Relaxed structures from a DFT study of SiH4 adsorbed on Mo(110) precovered with 8.0 O per nm²

They can include metastable forms and reference structures, such as a clean host or a free molecule. Learned potentials proposed many of the starting structures, and made any amorphous part.

A slab (H4Mo64O9Si), relaxed in rev-vdW-DF2 with the first 32 atoms held:
78
Lattice="10.9074 0 0 -3.6358 10.2836 0 0 0 25" pbc="T T F"
Mo 0 0 6
Mo 2.727 0 6
Mo 5.454 0 6
Mo 8.181 0 6
Mo -0.909 2.571 6
Mo 1.818 2.571 6
Mo 4.545 2.571 6
Mo 7.272 2.571 6
Mo -1.818 5.142 6
Mo 0.909 5.142 6
Mo 3.636 5.142 6
Mo 6.363 5.142 6
Mo -2.727 7.713 6
Mo 0 7.713 6
Mo 2.727 7.713 6
Mo 5.454 7.713 6
Mo 0.909 1.285 8.226
Mo 3.636 1.285 8.226
Mo 6.363 1.285 8.226
Mo 9.089 1.285 8.226
Mo 0 3.856 8.226
Mo 2.727 3.856 8.226
Mo 5.454 3.856 8.226
Mo 8.181 3.856 8.226
Mo -0.909 6.427 8.226
Mo 1.818 6.427 8.226
Mo 4.545 6.427 8.226
Mo 7.272 6.427 8.226
Mo -1.818 8.998 8.226
Mo 0.909 8.998 8.226
Mo 3.636 8.998 8.226
Mo 6.363 8.998 8.226
Mo 2.715 0.008 10.423
Mo 5.459 0.016 10.426
Mo 10.885 0.016 10.437
Mo 9.077 5.132 10.426
Mo -0.012 7.721 10.438
Mo 8.169 7.722 10.423
Mo 8.175 0.005 10.477
Mo 1.793 2.582 10.514
Mo 4.527 2.582 10.489
Mo 7.271 2.571 10.508
Mo 9.992 2.575 10.476
Mo 0.872 5.166 10.479
Mo 3.591 5.173 10.473
Mo 6.346 5.155 10.488
Mo 2.692 7.739 10.479
Mo 5.435 7.732 10.514
Mo -1.032 6.481 12.605
Mo -1.951 9.093 12.615
Mo 0.819 9.095 12.607
Mo 0.949 1.313 12.701
Mo 6.353 1.332 12.673
Mo 3.669 1.351 12.674
Mo 8.133 3.85 12.673
Mo -0.17 3.952 12.735
Mo 2.655 3.95 12.689
Mo 5.287 3.974 12.742
Mo 7.22 6.374 12.673
Mo 4.433 6.463 12.688
Mo 6.35 8.951 12.701
Mo 3.489 9.127 12.736
Mo 9.132 1.256 12.76
Mo 1.746 6.479 12.808
O 2.335 2.288 13.843
O 5.894 7.319 13.842
O 7.739 2.24 13.86
O -0.39 2.252 13.887
O 5.028 2.28 13.875
O 1.32 4.838 13.904
O 6.798 4.784 13.874
O 3.153 7.426 13.904
O 5.018 9.9 13.887
H -1.33 6.533 14.407
H 0.662 9.377 14.404
Si -0.463 8.042 14.514
H -1.85 9.024 14.479
H -0.331 7.953 15.993

A slab (H4Mo64O9Si), relaxed in rev-vdW-DF2 with the first 32 atoms held:
78
Lattice="10.9074 0 0 -3.6358 10.2836 0 0 0 25" pbc="T T F"
Mo 0 0 6
Mo 2.727 0 6
Mo 5.454 0 6
Mo 8.181 0 6
Mo -0.909 2.571 6
Mo 1.818 2.571 6
Mo 4.545 2.571 6
Mo 7.272 2.571 6
Mo -1.818 5.142 6
Mo 0.909 5.142 6
Mo 3.636 5.142 6
Mo 6.363 5.142 6
Mo -2.727 7.713 6
Mo 0 7.713 6
Mo 2.727 7.713 6
Mo 5.454 7.713 6
Mo 0.909 1.285 8.226
Mo 3.636 1.285 8.226
Mo 6.363 1.285 8.226
Mo 9.089 1.285 8.226
Mo 0 3.856 8.226
Mo 2.727 3.856 8.226
Mo 5.454 3.856 8.226
Mo 8.181 3.856 8.226
Mo -0.909 6.427 8.226
Mo 1.818 6.427 8.226
Mo 4.545 6.427 8.226
Mo 7.272 6.427 8.226
Mo -1.818 8.998 8.226
Mo 0.909 8.998 8.226
Mo 3.636 8.998 8.226
Mo 6.363 8.998 8.226
Mo 6.334 5.163 10.391
Mo 9.062 5.159 10.447
Mo -0.001 7.706 10.428
Mo 5.447 7.716 10.439
Mo 8.168 7.712 10.418
Mo 2.708 0.001 10.482
Mo 5.45 0.002 10.5
Mo 1.788 2.604 10.484
Mo 4.531 2.593 10.483
Mo 7.287 2.574 10.452
Mo 9.999 2.562 10.513
Mo 0.916 5.151 10.48
Mo 3.637 5.151 10.502
Mo 2.741 7.712 10.458
Mo 4.558 10.273 10.472
Mo 7.261 10.281 10.502
Mo 8.065 3.947 12.566
Mo 7.239 6.443 12.611
Mo -0.917 6.491 12.628
Mo 6.363 1.239 12.671
Mo 3.481 1.369 12.693
Mo 5.433 3.783 12.652
Mo -0.116 3.922 12.677
Mo 4.578 6.366 12.681
Mo 1.736 6.592 12.683
Mo 3.694 8.935 12.738
Mo -1.746 9.014 12.677
Mo 0.94 9.029 12.682
Mo 6.408 9.018 12.656
Mo 0.907 1.334 12.783
Mo 2.626 3.853 12.825
Mo 8.875 1.326 12.862
O 5.006 2.172 13.835
O 9.3 3.008 13.85
O 4.064 4.741 13.845
H 0.307 5.675 13.799
O -3.118 9.998 13.844
O 1.162 2.986 13.924
O 3.238 7.272 13.883
O 2.334 9.913 13.874
O 5.105 9.929 13.908
O -0.367 9.979 13.867
H 7.063 6.585 14.506
Si -2.249 6.797 14.828
H -2.354 8.055 15.633
H -2.01 5.689 15.809

A slab (H4Mo64O9Si), relaxed in rev-vdW-DF2 with the first 32 atoms held:
78
Lattice="10.9074 0 0 -3.6358 10.2836 0 0 0 25" pbc="T T F"
Mo 0 0 6
Mo 2.727 0 6
Mo 5.454 0 6
Mo 8.181 0 6
Mo -0.909 2.571 6
Mo 1.818 2.571 6
Mo 4.545 2.571 6
Mo 7.272 2.571 6
Mo -1.818 5.142 6
Mo 0.909 5.142 6
Mo 3.636 5.142 6
Mo 6.363 5.142 6
Mo -2.727 7.713 6
Mo 0 7.713 6
Mo 2.727 7.713 6
Mo 5.454 7.713 6
Mo 0.909 1.285 8.226
Mo 3.636 1.285 8.226
Mo 6.363 1.285 8.226
Mo 9.089 1.285 8.226
Mo 0 3.856 8.226
Mo 2.727 3.856 8.226
Mo 5.454 3.856 8.226
Mo 8.181 3.856 8.226
Mo -0.909 6.427 8.226
Mo 1.818 6.427 8.226
Mo 4.545 6.427 8.226
Mo 7.272 6.427 8.226
Mo -1.818 8.998 8.226
Mo 0.909 8.998 8.226
Mo 3.636 8.998 8.226
Mo 6.363 8.998 8.226
Mo 2.707 0.009 10.423
Mo 5.467 0.013 10.43
Mo 10.881 0.019 10.439
Mo 9.079 5.124 10.418
Mo -0.014 7.723 10.428
Mo 8.162 7.712 10.446
Mo 8.184 0.003 10.477
Mo 1.783 2.582 10.508
Mo 4.524 2.577 10.495
Mo 7.28 2.572 10.489
Mo 9.987 2.58 10.48
Mo 0.877 5.165 10.488
Mo 3.595 5.174 10.502
Mo 6.335 5.161 10.464
Mo 2.705 7.734 10.486
Mo 5.425 7.751 10.494
Mo 8.08 3.877 12.647
Mo 7.226 6.393 12.592
Mo -1.043 6.48 12.62
Mo -1.936 9.121 12.621
Mo 0.81 9.1 12.594
Mo 0.944 1.348 12.697
Mo 3.652 1.347 12.677
Mo 6.356 1.316 12.665
Mo 5.366 3.879 12.679
Mo -0.13 3.972 12.746
Mo 2.636 3.98 12.742
Mo 6.35 8.966 12.694
Mo 3.514 9.058 12.75
Mo 9.126 1.258 12.758
Mo 4.476 6.418 12.752
Mo 1.703 6.528 12.79
O 7.733 2.297 13.846
O 2.334 2.249 13.874
O 5.056 2.232 13.869
O -0.416 2.291 13.878
O 4.132 4.784 13.935
O 1.284 4.871 13.923
O 6.002 7.299 13.856
O 3.134 7.414 13.921
O 5.012 9.895 13.886
H -1.442 6.562 14.392
H 0.72 9.31 14.411
Si -0.468 8.044 14.511
H -1.825 9.077 14.484
H -0.339 7.927 15.988

A slab (H4Mo64O9Si), relaxed in rev-vdW-DF2 with the first 32 atoms held:
78
Lattice="10.9074 0 0 -3.6358 10.2836 0 0 0 25" pbc="T T F"
Mo 0 0 6
Mo 2.727 0 6
Mo 5.454 0 6
Mo 8.181 0 6
Mo -0.909 2.571 6
Mo 1.818 2.571 6
Mo 4.545 2.571 6
Mo 7.272 2.571 6
Mo -1.818 5.142 6
Mo 0.909 5.142 6
Mo 3.636 5.142 6
Mo 6.363 5.142 6
Mo -2.727 7.713 6
Mo 0 7.713 6
Mo 2.727 7.713 6
Mo 5.454 7.713 6
Mo 0.909 1.285 8.226
Mo 3.636 1.285 8.226
Mo 6.363 1.285 8.226
Mo 9.089 1.285 8.226
Mo 0 3.856 8.226
Mo 2.727 3.856 8.226
Mo 5.454 3.856 8.226
Mo 8.181 3.856 8.226
Mo -0.909 6.427 8.226
Mo 1.818 6.427 8.226
Mo 4.545 6.427 8.226
Mo 7.272 6.427 8.226
Mo -1.818 8.998 8.226
Mo 0.909 8.998 8.226
Mo 3.636 8.998 8.226
Mo 6.363 8.998 8.226
Mo 2.732 0 10.427
Mo -0.895 2.572 10.449
Mo 1.827 2.571 10.405
Mo 0.912 5.152 10.43
Mo 0.012 7.708 10.404
Mo 0.025 0.001 10.464
Mo 7.28 2.545 10.479
Mo 4.545 2.56 10.49
Mo -1.786 5.12 10.461
Mo 3.632 5.131 10.489
Mo 6.395 5.12 10.503
Mo -2.701 7.718 10.464
Mo 2.725 7.708 10.491
Mo 5.474 7.696 10.496
Mo 1.813 10.267 10.49
Mo 4.576 10.27 10.507
Mo 0.974 1.243 12.631
Mo 0.136 3.761 12.593
Mo -0.889 6.412 12.617
Mo -1.751 8.962 12.599
Mo 9.126 1.179 12.651
Mo 6.435 1.26 12.74
Mo 3.625 1.398 12.666
Mo 5.539 3.829 12.732
Mo 2.749 3.958 12.674
Mo 7.328 6.278 12.685
Mo 4.607 6.38 12.748
Mo 1.81 6.528 12.689
Mo 3.706 8.949 12.743
Mo 0.889 9.104 12.673
Mo 8.301 3.691 12.81
Mo 6.422 8.791 12.784
H -2.088 7.337 13.743
O -3.192 9.957 13.816
O 7.813 0.345 13.904
O 4.922 0.436 13.863
O 6.795 2.873 13.948
O 4.015 2.998 13.883
O 5.969 5.485 13.933
O 3.091 5.571 13.894
O 2.179 8.163 13.881
O 5.029 8.023 13.962
H 0.265 3.67 14.455
Si -0.94 4.856 14.586
H 8.726 3.84 14.651
H -0.827 5.088 16.056

A slab (H4Mo64O9Si), relaxed in rev-vdW-DF2 with the first 32 atoms held:
78
Lattice="10.9074 0 0 -3.6358 10.2836 0 0 0 25" pbc="T T F"
Mo 0 0 6
Mo 2.727 0 6
Mo 5.454 0 6
Mo 8.181 0 6
Mo -0.909 2.571 6
Mo 1.818 2.571 6
Mo 4.545 2.571 6
Mo 7.272 2.571 6
Mo -1.818 5.142 6
Mo 0.909 5.142 6
Mo 3.636 5.142 6
Mo 6.363 5.142 6
Mo -2.727 7.713 6
Mo 0 7.713 6
Mo 2.727 7.713 6
Mo 5.454 7.713 6
Mo 0.909 1.285 8.226
Mo 3.636 1.285 8.226
Mo 6.363 1.285 8.226
Mo 9.089 1.285 8.226
Mo 0 3.856 8.226
Mo 2.727 3.856 8.226
Mo 5.454 3.856 8.226
Mo 8.181 3.856 8.226
Mo -0.909 6.427 8.226
Mo 1.818 6.427 8.226
Mo 4.545 6.427 8.226
Mo 7.272 6.427 8.226
Mo -1.818 8.998 8.226
Mo 0.909 8.998 8.226
Mo 3.636 8.998 8.226
Mo 6.363 8.998 8.226
Mo 9.969 2.583 10.395
Mo 9.077 5.123 10.421
Mo -2.732 7.728 10.435
Mo -0.03 7.732 10.429
Mo 0.011 0.004 10.461
Mo 2.715 0.006 10.468
Mo 5.445 0.036 10.457
Mo 8.183 0.003 10.483
Mo 1.801 2.569 10.467
Mo 4.539 2.577 10.477
Mo 7.274 2.574 10.496
Mo 0.875 5.145 10.475
Mo 3.606 5.156 10.504
Mo 6.355 5.16 10.491
Mo 2.698 7.732 10.485
Mo 5.444 7.73 10.502
Mo 0.803 1.397 12.557
Mo -1.045 6.478 12.562
Mo 0.842 9.068 12.601
Mo 9.109 1.198 12.669
Mo 6.32 1.311 12.664
Mo 8.225 3.774 12.679
Mo -0.008 3.904 12.672
Mo 5.404 3.893 12.719
Mo 2.707 3.966 12.654
Mo 7.241 6.336 12.684
Mo 4.434 6.466 12.743
Mo 6.359 8.876 12.704
Mo 3.573 1.404 12.811
Mo 1.714 6.565 12.762
Mo -1.976 9.051 12.8
Mo 3.515 9.054 12.762
O 2.109 0.557 13.838
O 7.787 2.14 13.842
O 5.016 2.208 13.907
O 6.915 4.723 13.874
O 4.08 4.799 13.903
O 1.31 4.871 13.853
O 5.948 7.279 13.901
O 3.132 7.434 13.947
O 5.008 9.872 13.863
H -1.075 6.33 14.385
H 0.672 9.335 14.403
Si -0.322 7.885 14.526
H -1.79 8.644 14.632
H -0.042 7.709 15.977

A slab (H4Mo64O9Si), relaxed in rev-vdW-DF2 with the first 32 atoms held:
78
Lattice="10.9074 0 0 -3.6358 10.2836 0 0 0 25" pbc="T T F"
Mo 0 0 6
Mo 2.727 0 6
Mo 5.454 0 6
Mo 8.181 0 6
Mo -0.909 2.571 6
Mo 1.818 2.571 6
Mo 4.545 2.571 6
Mo 7.272 2.571 6
Mo -1.818 5.142 6
Mo 0.909 5.142 6
Mo 3.636 5.142 6
Mo 6.363 5.142 6
Mo -2.727 7.713 6
Mo 0 7.713 6
Mo 2.727 7.713 6
Mo 5.454 7.713 6
Mo 0.909 1.285 8.226
Mo 3.636 1.285 8.226
Mo 6.363 1.285 8.226
Mo 9.089 1.285 8.226
Mo 0 3.856 8.226
Mo 2.727 3.856 8.226
Mo 5.454 3.856 8.226
Mo 8.181 3.856 8.226
Mo -0.909 6.427 8.226
Mo 1.818 6.427 8.226
Mo 4.545 6.427 8.226
Mo 7.272 6.427 8.226
Mo -1.818 8.998 8.226
Mo 0.909 8.998 8.226
Mo 3.636 8.998 8.226
Mo 6.363 8.998 8.226
Mo 0.013 -0.001 10.428
Mo 2.709 0.014 10.399
Mo 6.337 5.153 10.429
Mo 1.811 10.277 10.431
Mo 4.558 10.277 10.433
Mo 1.82 2.552 10.477
Mo 4.527 2.566 10.494
Mo 7.255 2.567 10.486
Mo 9.988 2.573 10.51
Mo 0.916 5.145 10.472
Mo 3.61 5.138 10.499
Mo 9.076 5.159 10.495
Mo -2.726 7.731 10.479
Mo -0.004 7.729 10.451
Mo 2.735 7.708 10.511
Mo 5.46 7.722 10.488
Mo -1.846 8.998 12.648
Mo 0.807 9.066 12.563
Mo 0.996 1.236 12.677
Mo 9.208 1.249 12.699
Mo 3.719 1.28 12.673
Mo 6.477 1.273 12.67
Mo 0.001 3.874 12.666
Mo 5.452 3.891 12.671
Mo 8.016 3.943 12.7
Mo 4.589 6.347 12.7
Mo -0.933 6.396 12.683
Mo 7.194 6.382 12.676
Mo 3.558 9.057 12.689
Mo 6.252 9.061 12.685
Mo 2.575 3.906 12.818
Mo 1.688 6.484 12.766
O -0.329 2.227 13.841
O 7.847 2.231 13.847
O 5.104 2.298 13.823
O -1.373 4.768 13.848
O -2.453 7.436 13.816
O 4.958 8.072 13.845
O 2.126 8.221 13.831
O 2.369 2.226 13.874
O 3.132 5.507 13.895
H 0.595 6.391 14.626
H 1.096 4.429 15.967
Si 0.864 5.895 16.058
H 2.04 6.635 16.58
H -0.382 6.215 16.806

A slab (Mo64O9), relaxed in rev-vdW-DF2 with the first 32 atoms held:
73
Lattice="10.9074 0 0 -3.6358 10.2836 0 0 0 25" pbc="T T F"
Mo 0 0 6
Mo 2.727 0 6
Mo 5.454 0 6
Mo 8.181 0 6
Mo -0.909 2.571 6
Mo 1.818 2.571 6
Mo 4.545 2.571 6
Mo 7.272 2.571 6
Mo -1.818 5.142 6
Mo 0.909 5.142 6
Mo 3.636 5.142 6
Mo 6.363 5.142 6
Mo -2.727 7.713 6
Mo 0 7.713 6
Mo 2.727 7.713 6
Mo 5.454 7.713 6
Mo 0.909 1.285 8.226
Mo 3.636 1.285 8.226
Mo 6.363 1.285 8.226
Mo 9.089 1.285 8.226
Mo 0 3.856 8.226
Mo 2.727 3.856 8.226
Mo 5.454 3.856 8.226
Mo 8.181 3.856 8.226
Mo -0.909 6.427 8.226
Mo 1.818 6.427 8.226
Mo 4.545 6.427 8.226
Mo 7.272 6.427 8.226
Mo -1.818 8.998 8.226
Mo 0.909 8.998 8.226
Mo 3.636 8.998 8.226
Mo 6.363 8.998 8.226
Mo 2.706 0.002 10.426
Mo 5.435 0.006 10.444
Mo 10.883 0.017 10.441
Mo 9.078 5.158 10.444
Mo 8.172 7.732 10.425
Mo 8.175 0.008 10.466
Mo 1.795 2.577 10.515
Mo 4.523 2.584 10.491
Mo 7.265 2.576 10.499
Mo 9.989 2.573 10.466
Mo 0.885 5.149 10.459
Mo 3.591 5.173 10.472
Mo 6.343 5.158 10.49
Mo 0.004 7.71 10.482
Mo 2.711 7.733 10.459
Mo 5.44 7.732 10.515
Mo -1.03 6.482 12.573
Mo -1.867 9.033 12.564
Mo 0.818 9.094 12.575
Mo 0.964 1.266 12.703
Mo 3.685 1.337 12.689
Mo 6.361 1.343 12.679
Mo 8.125 3.838 12.679
Mo -0.205 3.93 12.701
Mo 2.644 3.947 12.687
Mo 5.273 3.984 12.74
Mo 7.239 6.364 12.687
Mo 4.432 6.476 12.686
Mo 6.4 8.952 12.703
Mo 3.499 9.167 12.702
Mo 9.139 1.25 12.752
Mo 1.75 6.476 12.772
O 2.336 2.297 13.833
O 5.884 7.315 13.832
O -0.369 2.238 13.867
O 7.754 2.23 13.872
O 5.029 2.288 13.88
O 6.791 4.78 13.879
O 1.244 4.88 13.867
O 3.088 7.483 13.867
O 5.038 9.885 13.867
